Relaxed structures from a DFT study of the Te vacancy at the coherent twin boundary on (111) in ZnTe (F-43m)

They can include metastable forms and reference structures, such as a clean host or a free molecule. Learned potentials proposed many of the starting structures, and made any amorphous part.

A guest at one site (Te119Zn120), relaxed in r2SCAN:
239
Lattice="12.9704 -7.4884 0 0 14.9769 0 0 0 35.3345" pbc="T T T"
Zn 4.287 0.021 0.021
Zn 2.139 3.76 -0.001
Zn 6.438 3.753 0.029
Zn 12.945 7.5 -0.001
Zn 2.131 11.269 0.029
Te 12.937 -7.469 2.645
Te 6.445 -3.72 2.632
Te 10.764 -3.719 2.619
Te 8.606 0.022 2.632
Te 12.941 0.023 2.631
Te 2.128 3.764 2.645
Te 10.768 3.756 2.634
Te 4.292 7.518 2.634
Te 8.612 7.502 2.631
Te 4.277 0.027 2.677
Te 6.406 3.744 2.687
Te 2.122 11.301 2.687
Zn 12.925 -4.966 3.501
Zn 6.448 -1.227 3.523
Zn 10.772 -1.224 3.502
Zn 8.6 2.518 3.515
Zn 12.938 2.518 3.513
Zn 2.133 6.263 3.513
Zn 6.45 6.258 3.513
Zn 10.774 6.253 3.513
Zn 4.281 10.014 3.515
Zn 8.607 10.004 3.502
Zn 2.117 -1.173 3.64
Zn 4.236 2.497 3.639
Te 12.903 -4.954 6.127
Te 10.768 -1.214 6.145
Te 8.597 10.003 6.145
Te 6.442 -1.223 6.173
Te 8.59 2.516 6.165
Te 12.936 2.512 6.161
Te 10.784 6.249 6.154
Te 2.142 6.257 6.154
Te 6.454 6.262 6.161
Te 4.278 10.023 6.165
Te 2.105 -1.061 6.314
Te 4.133 2.452 6.314
Zn 8.618 -2.479 7.027
Zn 12.929 -2.466 7.028
Zn 4.235 -2.442 7.004
Zn 6.394 1.297 7.004
Zn 10.764 1.27 7.038
Zn 4.308 4.974 7.002
Zn 8.622 5.015 7.036
Zn 2.13 8.746 7.036
Zn 6.444 8.764 7.038
Zn 10.761 8.757 7.028
Zn 0.008 12.504 7.002
Zn 1.887 1.408 7.691
Te 10.925 -6.227 9.667
Te 4.375 -2.512 9.687
Te 8.669 -2.509 9.689
Te 6.524 1.211 9.687
Te 10.833 1.197 9.698
Zn 0.614 2.142 9.702
Te 0.046 4.886 9.667
Te 8.66 4.979 9.701
Te 12.918 4.965 9.686
Te 4.321 5.051 9.686
Te 2.18 8.732 9.701
Te 6.542 8.741 9.698
Zn 8.748 -5.011 10.569
Zn 6.533 -1.276 10.633
Zn 10.875 -1.327 10.569
Zn 8.703 2.481 10.591
Zn 2.1 6.231 10.589
Zn 6.518 6.257 10.592
Zn 10.786 6.298 10.589
Zn 0.002 9.947 10.592
Zn 4.365 9.943 10.591
Zn 4.779 2.765 10.767
Zn 2.157 13.199 10.767
Te 0.1 2.439 12.947
Te 8.713 -5.015 13.216
Te 10.861 -1.294 13.216
Te 8.681 2.474 13.235
Te 2.182 6.216 13.232
Te 6.511 6.224 13.237
Te 10.839 6.235 13.232
Te 0.027 9.97 13.237
Te 4.36 9.966 13.236
Te 6.543 -1.282 13.255
Te 2.18 -1.25 13.284
Te 4.334 2.481 13.284
Zn 10.97 -3.838 14.012
Zn 12.964 -7.392 14.09
Zn 4.395 -0.041 14.117
Zn 8.72 -0.029 14.115
Zn 2.074 3.701 14.09
Zn 6.531 3.733 14.137
Zn 10.839 3.743 14.115
Zn 0.028 7.466 14.113
Zn 4.34 7.463 14.115
Zn 8.68 7.475 14.113
Zn 2.194 11.198 14.137
Zn 6.546 11.184 14.115
Te 10.862 -3.775 16.693
Te 0.024 -0.006 16.74
Te 2.179 3.726 16.741
Te 6.52 -3.765 16.76
Te 4.347 -0.014 16.761
Te 8.682 -0.02 16.76
Te 6.513 3.729 16.775
Te 10.833 3.733 16.762
Te 0.022 7.471 16.762
Te 4.345 7.473 16.762
Te 8.673 7.477 16.762
Te 2.189 11.216 16.775
Zn 10.839 -6.244 17.638
Zn 4.358 -2.513 17.645
Zn 8.706 -2.53 17.613
Zn 2.176 1.24 17.64
Zn 6.517 1.226 17.645
Zn 10.837 1.236 17.649
Zn 0.018 4.968 17.638
Zn 4.336 4.974 17.636
Zn 6.509 8.717 17.649
Zn 0.022 12.479 17.636
Zn 8.676 4.986 17.652
Zn 2.181 8.714 17.652
Te 10.826 -6.247 20.286
Te 4.343 -2.506 20.291
Te 8.674 -2.512 20.27
Te 2.178 1.239 20.288
Te 6.503 1.236 20.291
Te 10.825 1.24 20.296
Te 0.015 4.981 20.286
Te 4.336 4.981 20.286
Te 8.663 4.985 20.297
Te 2.176 8.727 20.297
Te 6.5 8.726 20.295
Te 0.016 12.476 20.286
Zn 8.664 -5 21.175
Zn 2.178 -1.256 21.175
Zn 6.512 -1.264 21.168
Zn 10.824 -1.259 21.175
Zn 0.015 2.487 21.176
Zn 4.338 2.486 21.175
Zn 8.662 2.488 21.179
Zn 2.174 6.228 21.177
Zn 6.495 6.23 21.178
Zn 10.825 6.236 21.177
Zn 0.014 9.981 21.178
Zn 4.338 9.975 21.179
Te 8.652 -4.995 23.822
Te 2.167 -1.251 23.823
Te 6.494 -1.253 23.818
Te 10.814 -1.252 23.822
Te 0.006 2.492 23.824
Te 4.328 2.493 23.823
Te 8.651 2.493 23.826
Te 2.166 6.236 23.824
Te 6.488 6.237 23.825
Te 10.814 6.238 23.824
Te 0.004 9.984 23.825
Te 4.328 9.982 23.826
Zn 6.49 -3.746 24.716
Zn 10.813 -3.747 24.714
Zn 0.004 -0.003 24.717
Zn 4.33 -0.004 24.711
Zn 8.651 -0.003 24.716
Zn 2.166 3.741 24.717
Zn 6.488 3.741 24.716
Zn 10.812 3.743 24.717
Zn 0.004 7.486 24.714
Zn 4.326 7.486 24.717
Zn 8.65 7.486 24.714
Zn 2.166 11.231 24.716
Te 6.479 -3.739 27.374
Te 10.803 -3.741 27.371
Te 4.316 0.004 27.37
Te 8.639 0.003 27.374
Te 12.964 0.004 27.372
Te 6.478 3.748 27.374
Te 10.801 3.747 27.375
Te 2.155 3.75 27.375
Te 4.317 7.494 27.375
Te 8.64 7.491 27.372
Te 12.962 7.491 27.375
Te 2.155 11.237 27.374
Zn 8.64 -4.989 28.261
Zn 12.964 -4.988 28.264
Zn 2.155 -1.243 28.264
Zn 6.476 -1.243 28.264
Zn 10.802 -1.244 28.261
Zn 4.315 2.5 28.264
Zn 8.637 2.499 28.265
Zn 12.963 2.5 28.263
Zn 2.155 6.247 28.268
Zn 6.478 6.245 28.263
Zn 10.799 6.243 28.268
Zn 4.316 9.991 28.265
Te 8.631 -4.983 30.906
Te 12.954 -4.983 30.91
Te 2.142 -1.237 30.91
Te 6.463 -1.236 30.911
Te 10.793 -1.24 30.906
Te 4.304 2.507 30.91
Te 8.625 2.504 30.912
Te 12.953 2.506 30.909
Te 10.786 6.246 30.915
Te 2.146 6.257 30.915
Te 6.468 6.251 30.909
Te 4.306 9.999 30.912
Zn 4.301 -2.482 31.803
Zn 8.627 -2.485 31.786
Zn 12.955 -2.485 31.794
Zn 2.143 1.258 31.798
Zn 6.461 1.26 31.803
Zn 10.789 1.257 31.791
Zn 4.306 5.004 31.797
Zn 8.622 4.998 31.805
Zn 12.951 5.002 31.797
Zn 6.468 8.749 31.791
Zn 10.792 8.744 31.794
Zn 2.144 8.756 31.805
Te 8.616 -2.478 34.431
Te 12.948 -2.481 34.441
Te 2.134 1.264 34.447
Te 10.78 1.26 34.437
Te 4.296 5.012 34.445
Te 12.94 5.006 34.445
Te 10.784 8.748 34.441
Te 6.46 8.755 34.437
Te 4.291 -2.472 34.454
Te 6.448 1.264 34.454
Te 8.603 4.997 34.456
Te 2.136 8.771 34.456
Zn 6.455 -3.725 35.32
Zn 10.777 -3.726 35.312
Zn 8.615 0.016 35.32
Zn 12.946 0.018 35.32
Zn 10.775 3.756 35.322
Zn 4.296 7.511 35.322
Zn 8.619 7.501 35.32

A guest at one site (Te119Zn120), relaxed in r2SCAN:
239
Lattice="12.9704 -7.4884 0 0 14.9769 0 0 0 35.3345" pbc="T T T"
Zn 4.285 -0.008 0.018
Zn 2.135 3.716 0.018
Zn 12.937 7.469 0.002
Zn 6.388 3.688 0.145
Te 10.747 -3.76 2.611
Te 8.621 -0.007 2.629
Te 12.939 -0.022 2.628
Te 10.751 3.725 2.64
Te 8.601 7.448 2.639
Te 4.305 7.47 2.629
Te 12.956 7.48 2.641
Te 2.118 11.187 2.611
Te 6.45 11.217 2.628
Te 4.274 0.015 2.66
Te 2.149 3.695 2.66
Te 6.254 3.611 2.827
Zn 6.436 -1.242 3.445
Zn 2.142 6.195 3.445
Zn 12.913 -4.964 3.503
Zn 10.778 -1.271 3.5
Zn 8.55 2.504 3.47
Zn 12.924 2.474 3.503
Zn 6.443 6.152 3.47
Zn 10.796 6.233 3.493
Zn 4.288 9.969 3.5
Zn 8.604 9.956 3.503
Zn 2.158 13.665 3.503
Zn 4.013 2.318 4.151
Te 6.483 -1.3 6.121
Te 2.196 -1.161 6.131
Zn 2.731 1.575 6.149
Te 0.093 2.481 6.131
Te 8.687 2.528 6.147
Te 10.817 6.245 6.149
Te 2.116 6.264 6.121
Te 6.533 6.259 6.147
Te 8.699 -4.999 6.153
Te 10.823 -1.237 6.153
Te 0.02 10.032 6.153
Te 4.34 9.991 6.153
Zn 10.897 -6.236 7.035
Zn 8.678 -2.512 7.037
Zn 12.957 -2.546 7.041
Zn 10.863 1.26 7.048
Zn 2.164 8.771 7.038
Zn 6.523 8.777 7.048
Zn 4.274 12.494 7.041
Zn 0.048 12.554 7.035
Zn 8.683 5.013 7.107
Zn 6.942 0.974 7.227
Zn 4.315 5.525 7.227
Te 2.237 1.291 9.414
Te 10.869 -6.218 9.692
Te 4.339 -2.477 9.694
Te 8.677 -2.485 9.696
Te 10.847 1.265 9.704
Te 0.025 4.996 9.694
Te 8.679 5.01 9.739
Te 2.187 8.757 9.696
Te 6.519 8.761 9.704
Te 0.05 12.522 9.692
Te 6.51 1.262 9.752
Te 4.348 5.006 9.752
Zn 2.205 -1.108 10.515
Zn 0.143 2.463 10.515
Zn 8.703 -4.985 10.582
Zn 6.507 -1.267 10.597
Zn 10.843 -1.239 10.587
Zn 4.234 2.445 10.576
Zn 8.697 2.511 10.614
Zn 2.156 6.269 10.597
Zn 6.523 6.277 10.614
Zn 10.861 6.27 10.586
Zn 0.034 10.029 10.582
Zn 4.349 10.009 10.587
Te 8.68 -4.979 13.228
Te 2.188 -1.211 13.182
Te 6.508 -1.239 13.239
Te 10.836 -1.236 13.23
Te 0.046 2.5 13.182
Te 4.351 2.512 13.215
Te 2.181 6.256 13.239
Te 6.509 6.262 13.25
Te 10.84 6.258 13.234
Te 0.028 10.006 13.228
Te 4.347 10.002 13.23
Te 8.678 2.506 13.25
Zn 6.514 -3.738 14.118
Zn 10.858 -3.743 14.092
Zn 0.038 0.022 14.107
Zn 4.337 0.013 14.109
Zn 8.673 0.003 14.122
Zn 2.18 3.75 14.109
Zn 6.51 3.759 14.113
Zn 10.841 3.766 14.122
Zn 0.02 7.51 14.118
Zn 4.339 7.509 14.122
Zn 8.681 7.506 14.122
Zn 2.188 11.275 14.092
Te 10.833 -3.739 16.746
Te 2.178 11.252 16.746
Te 6.503 -3.737 16.764
Te 0.019 0.011 16.756
Te 4.339 0.011 16.757
Te 8.664 0.006 16.767
Te 2.179 3.752 16.757
Te 6.499 3.752 16.761
Te 10.826 3.755 16.767
Te 0.015 7.501 16.764
Te 4.337 7.5 16.767
Te 8.665 7.499 16.767
Zn 10.829 -6.23 17.646
Zn 4.338 -2.486 17.644
Zn 8.67 -2.495 17.643
Zn 2.177 1.257 17.647
Zn 6.499 1.255 17.647
Zn 0.016 5 17.644
Zn 4.336 5.001 17.647
Zn 8.661 5 17.648
Zn 2.175 8.756 17.643
Zn 0.019 12.494 17.646
Zn 10.823 1.258 17.651
Zn 6.501 8.745 17.651
Te 10.816 -6.236 20.294
Te 4.329 -2.492 20.293
Te 8.656 -2.495 20.292
Te 2.168 1.252 20.295
Te 6.491 1.251 20.295
Te 10.814 1.252 20.298
Te 0.006 4.995 20.293
Te 4.329 4.996 20.295
Te 8.652 4.995 20.296
Te 2.167 8.744 20.292
Te 6.491 8.74 20.298
Te 0.007 12.486 20.294
Zn 8.653 -4.991 21.182
Zn 2.167 -1.244 21.182
Zn 6.492 -1.247 21.178
Zn 10.814 -1.246 21.181
Zn 0.006 2.499 21.182
Zn 4.328 2.499 21.181
Zn 8.651 2.499 21.182
Zn 2.166 6.246 21.178
Zn 6.489 6.243 21.182
Zn 10.814 6.244 21.18
Zn 0.004 9.989 21.182
Zn 4.328 9.989 21.181
Te 12.966 -4.996 23.83
Te 6.481 -1.25 23.826
Te 10.804 -1.25 23.828
Te 4.319 2.494 23.828
Te 8.642 2.494 23.83
Te 12.965 2.494 23.829
Te 2.158 6.238 23.826
Te 6.48 6.237 23.83
Te 10.803 6.238 23.828
Te 4.319 9.982 23.828
Te 8.642 9.981 23.829
Te 2.156 13.728 23.83
Zn 10.803 -3.747 24.719
Zn 4.318 -0.003 24.719
Zn 8.641 -0.003 24.721
Zn 12.966 -0.003 24.719
Zn 2.156 3.741 24.719
Zn 6.479 3.741 24.721
Zn 10.802 3.742 24.721
Zn 4.318 7.485 24.721
Zn 8.641 7.484 24.721
Zn 12.962 7.484 24.725
Zn 2.156 11.23 24.719
Zn 6.48 11.231 24.719
Te 10.793 -3.753 27.375
Te 4.305 -0.008 27.376
Te 8.631 -0.007 27.379
Te 12.958 -0.01 27.376
Te 2.145 3.733 27.376
Te 6.469 3.735 27.379
Te 10.791 3.735 27.379
Te 4.309 7.479 27.379
Te 8.629 7.478 27.379
Te 12.947 7.475 27.384
Te 2.146 11.224 27.375
Te 6.47 11.227 27.376
Zn 12.953 -5.004 28.267
Zn 6.467 -1.253 28.268
Zn 10.794 -1.257 28.265
Zn 4.307 2.487 28.27
Zn 8.629 2.488 28.272
Zn 12.954 2.487 28.263
Zn 2.148 6.228 28.268
Zn 6.469 6.229 28.272
Zn 10.783 6.226 28.282
Zn 4.308 9.977 28.265
Zn 8.63 9.976 28.263
Zn 2.143 13.72 28.267
Te 12.942 -5.011 30.912
Te 6.455 -1.254 30.915
Te 10.787 -1.264 30.91
Te 4.296 2.481 30.916
Te 8.618 2.482 30.92
Te 12.946 2.482 30.908
Te 2.141 6.218 30.915
Te 6.458 6.223 30.92
Te 10.762 6.214 30.932
Te 4.299 9.974 30.91
Te 8.622 9.971 30.908
Te 2.131 13.714 30.912
Zn 8.618 -2.507 31.784
Zn 12.947 -2.515 31.799
Zn 2.133 1.232 31.8
Zn 6.456 1.241 31.813
Zn 10.784 1.233 31.791
Zn 4.302 4.971 31.813
Zn 8.598 4.964 31.845
Zn 12.938 4.977 31.796
Zn 2.137 8.717 31.784
Zn 6.459 8.723 31.791
Zn 10.779 8.716 31.796
Zn 4.295 12.47 31.799
Te 8.609 -2.51 34.429
Te 12.943 -2.523 34.447
Te 2.126 1.228 34.444
Te 10.778 1.232 34.437
Te 12.927 4.973 34.442
Te 2.131 8.711 34.429
Te 6.456 8.718 34.437
Te 10.77 8.709 34.442
Te 4.286 12.471 34.447
Te 6.446 1.235 34.465
Te 8.558 4.941 34.506
Te 4.293 4.965 34.464
Zn 10.768 -3.764 35.303
Zn 8.615 -0.016 35.315
Zn 12.937 -0.023 35.312
Zn 10.763 3.729 35.324
Zn 4.294 7.468 35.315
Zn 8.61 7.457 35.324
Zn 2.124 11.207 35.303
Zn 6.449 11.215 35.312

A guest at one site (Te119Zn120), relaxed in r2SCAN:
239
Lattice="12.9704 -7.4884 0 0 14.9769 0 0 0 35.3345" pbc="T T T"
Zn 6.468 -3.726 -0.001
Zn 8.628 0.011 -0.003
Zn 10.784 3.75 -0.001
Te 6.459 -3.71 2.649
Te 10.786 -3.731 2.636
Te 4.298 0.015 2.642
Te 8.62 0.015 2.647
Te 12.947 0.013 2.636
Te 10.766 3.75 2.649
Te 2.138 3.757 2.639
Te 6.459 3.758 2.642
Te 4.299 7.504 2.636
Te 8.618 7.505 2.637
Te 12.944 7.501 2.636
Te 2.132 11.249 2.637
Zn 8.618 -4.972 3.516
Zn 12.947 -4.979 3.525
Zn 2.135 -1.232 3.527
Zn 10.785 -1.234 3.522
Zn 4.299 2.51 3.528
Zn 12.938 2.511 3.516
Zn 2.139 6.254 3.525
Zn 6.457 6.255 3.527
Zn 10.78 6.253 3.514
Zn 4.298 10.003 3.514
Zn 6.458 -1.213 3.558
Zn 8.602 2.502 3.558
Te 8.609 -4.964 6.162
Te 12.939 -4.976 6.17
Te 2.132 -1.223 6.175
Te 6.449 -1.184 6.215
Te 10.779 -1.231 6.168
Te 4.281 2.52 6.174
Te 8.573 2.495 6.215
Te 12.926 2.514 6.162
Te 2.132 6.258 6.17
Te 6.448 6.253 6.175
Te 10.774 6.255 6.159
Te 4.293 10.007 6.159
Zn 12.939 5.011 7.045
Zn 2.126 8.76 7.035
Zn 6.453 8.754 7.045
Zn 10.77 8.755 7.035
Zn 4.297 -2.476 7.05
Zn 8.609 -2.467 7.054
Zn 12.94 -2.479 7.065
Zn 2.131 1.275 7.083
Zn 10.764 1.266 7.054
Zn 4.285 5.004 7.083
Zn 8.616 5.005 7.05
Zn 6.389 1.303 7.21
Te 4.304 -2.479 9.709
Te 8.607 -2.455 9.713
Te 12.962 -2.492 9.714
Te 2.151 1.293 9.734
Te 10.753 1.262 9.713
Te 4.279 4.978 9.734
Te 8.622 5 9.709
Te 12.938 5.014 9.705
Te 2.119 8.781 9.687
Te 6.449 8.752 9.705
Te 10.748 8.751 9.687
Te 6.256 1.38 9.901
Zn 2.142 -1.205 10.532
Zn 6.445 -1.163 10.548
Zn 8.553 2.487 10.548
Zn 6.437 6.235 10.532
Zn 8.604 -4.964 10.58
Zn 12.916 -5.024 10.583
Zn 10.804 -1.246 10.573
Zn 12.924 2.518 10.58
Zn 2.161 6.302 10.583
Zn 10.778 6.263 10.583
Zn 4.288 9.999 10.584
Zn 4.012 2.675 11.226
Te 8.696 -4.99 13.229
Te 6.536 -1.271 13.222
Te 10.827 -1.259 13.226
Te 0.099 2.512 13.21
Te 8.691 2.463 13.222
Zn 2.744 3.407 13.241
Te 2.197 6.146 13.21
Te 10.823 6.231 13.234
Te 6.479 6.287 13.206
Te 0.023 9.94 13.229
Te 4.339 9.977 13.234
Te 2.118 13.711 13.206
Zn 12.953 -7.432 14.117
Zn 10.896 -3.76 14.102
Zn 10.866 3.733 14.121
Zn 0.057 7.42 14.102
Zn 4.266 7.474 14.117
Zn 8.674 7.5 14.113
Zn 2.166 11.203 14.113
Zn 6.523 11.188 14.121
Zn 8.69 -0.025 14.162
Zn 4.322 -0.526 14.298
Zn 6.939 4.007 14.298
Te 2.26 3.688 16.473
Te 10.869 -3.766 16.749
Te 0.048 7.447 16.749
Te 6.519 -3.763 16.767
Te 0.029 -0.006 16.762
Te 4.34 0 16.815
Te 8.702 -0.032 16.786
Te 6.493 3.73 16.815
Te 10.842 3.724 16.767
Te 4.343 7.466 16.761
Te 8.669 7.472 16.762
Te 2.187 11.222 16.762
Zn 0.157 4.901 17.539
Zn 10.838 -6.254 17.64
Zn 8.704 -2.543 17.648
Zn 6.555 1.208 17.649
Zn 10.877 1.222 17.648
Zn 2.152 1.346 17.619
Zn 4.234 4.951 17.618
Zn 2.188 8.718 17.64
Zn 6.501 8.712 17.647
Zn 0.029 12.479 17.647
Zn 8.692 4.983 17.667
Zn 4.353 12.446 17.667
Te 0.052 4.962 20.221
Te 10.832 -6.252 20.29
Te 4.349 -2.512 20.304
Te 8.68 -2.516 20.292
Te 2.184 1.243 20.269
Te 6.507 1.235 20.293
Te 10.842 1.229 20.292
Te 4.339 4.975 20.269
Te 8.673 4.978 20.304
Te 2.183 8.721 20.29
Te 6.506 8.722 20.293
Te 0.023 12.47 20.293
Zn 10.866 -1.281 21.143
Zn 6.518 -1.264 21.176
Zn 2.182 -1.249 21.166
Zn 0.028 2.493 21.166
Zn 4.336 2.489 21.171
Zn 8.677 2.476 21.176
Zn 2.178 6.218 21.166
Zn 6.496 6.223 21.166
Zn 10.836 6.235 21.181
Zn 0.028 9.974 21.179
Zn 4.342 9.964 21.181
Zn 8.67 9.966 21.179
Te 8.662 -5.002 23.825
Te 2.177 -1.252 23.816
Te 6.503 -1.257 23.821
Te 10.835 -1.263 23.8
Te 0.016 2.49 23.814
Te 4.338 2.488 23.818
Te 8.664 2.485 23.821
Te 2.175 6.23 23.814
Te 6.496 6.229 23.816
Te 10.823 6.233 23.826
Te 0.016 9.977 23.825
Te 4.337 9.975 23.826
Zn 6.499 -3.753 24.714
Zn 10.825 -3.752 24.71
Zn 0.015 -0.004 24.711
Zn 4.339 -0.007 24.711
Zn 8.672 -0.015 24.702
Zn 2.175 3.737 24.71
Zn 6.499 3.735 24.711
Zn 10.823 3.736 24.714
Zn 0.015 7.478 24.71
Zn 4.335 7.477 24.711
Zn 8.656 7.478 24.712
Zn 2.175 11.229 24.712
Te 6.489 -3.747 27.37
Te 10.814 -3.746 27.367
Te 0.005 -0.002 27.369
Te 4.329 -0.003 27.369
Te 8.655 -0.005 27.362
Te 2.167 3.742 27.368
Te 6.49 3.741 27.369
Te 10.813 3.742 27.37
Te 0.005 7.485 27.367
Te 4.327 7.485 27.368
Te 8.65 7.485 27.37
Te 2.166 11.232 27.37
Zn 8.651 -4.994 28.259
Zn 10.814 -1.251 28.26
Zn 2.165 -1.249 28.261
Zn 6.492 -1.249 28.257
Zn 0.004 2.495 28.259
Zn 4.327 2.494 28.259
Zn 8.651 2.491 28.257
Zn 2.165 6.238 28.259
Zn 6.488 6.238 28.261
Zn 10.812 6.239 28.259
Zn 0.004 9.982 28.259
Zn 4.327 9.982 28.259
Te 8.641 -4.988 30.906
Te 12.965 -4.989 30.905
Te 6.48 -1.244 30.904
Te 10.803 -1.245 30.906
Te 4.318 2.499 30.905
Te 8.641 2.499 30.904
Te 12.964 2.499 30.906
Te 2.156 6.244 30.905
Te 6.479 6.245 30.907
Te 10.802 6.244 30.905
Te 4.317 9.988 30.905
Te 2.154 13.732 30.907
Zn 10.802 -6.236 31.791
Zn 4.317 -2.492 31.791
Zn 8.64 -2.491 31.793
Zn 12.964 -2.493 31.791
Zn 2.155 1.252 31.792
Zn 6.478 1.252 31.792
Zn 10.801 1.252 31.793
Zn 4.317 4.996 31.792
Zn 8.64 4.996 31.791
Zn 12.961 4.995 31.794
Zn 2.155 8.74 31.791
Zn 6.479 8.743 31.794
Te 10.792 -6.232 34.439
Te 4.306 -2.486 34.439
Te 8.631 -2.485 34.441
Te 12.956 -2.488 34.438
Te 2.147 1.256 34.44
Te 6.469 1.257 34.441
Te 10.791 1.256 34.441
Te 4.309 5.001 34.44
Te 8.629 5.002 34.439
Te 12.948 4.998 34.443
Te 2.146 8.746 34.439
Te 6.469 8.753 34.443
Zn 12.954 -7.48 35.324
Zn 10.793 -3.735 35.324
Zn 4.308 0.009 35.328
Zn 12.954 0.008 35.324
Zn 2.146 3.753 35.326
Zn 6.469 3.753 35.328
Zn 4.308 7.499 35.324
Zn 8.628 7.499 35.325
Zn 2.143 11.243 35.324
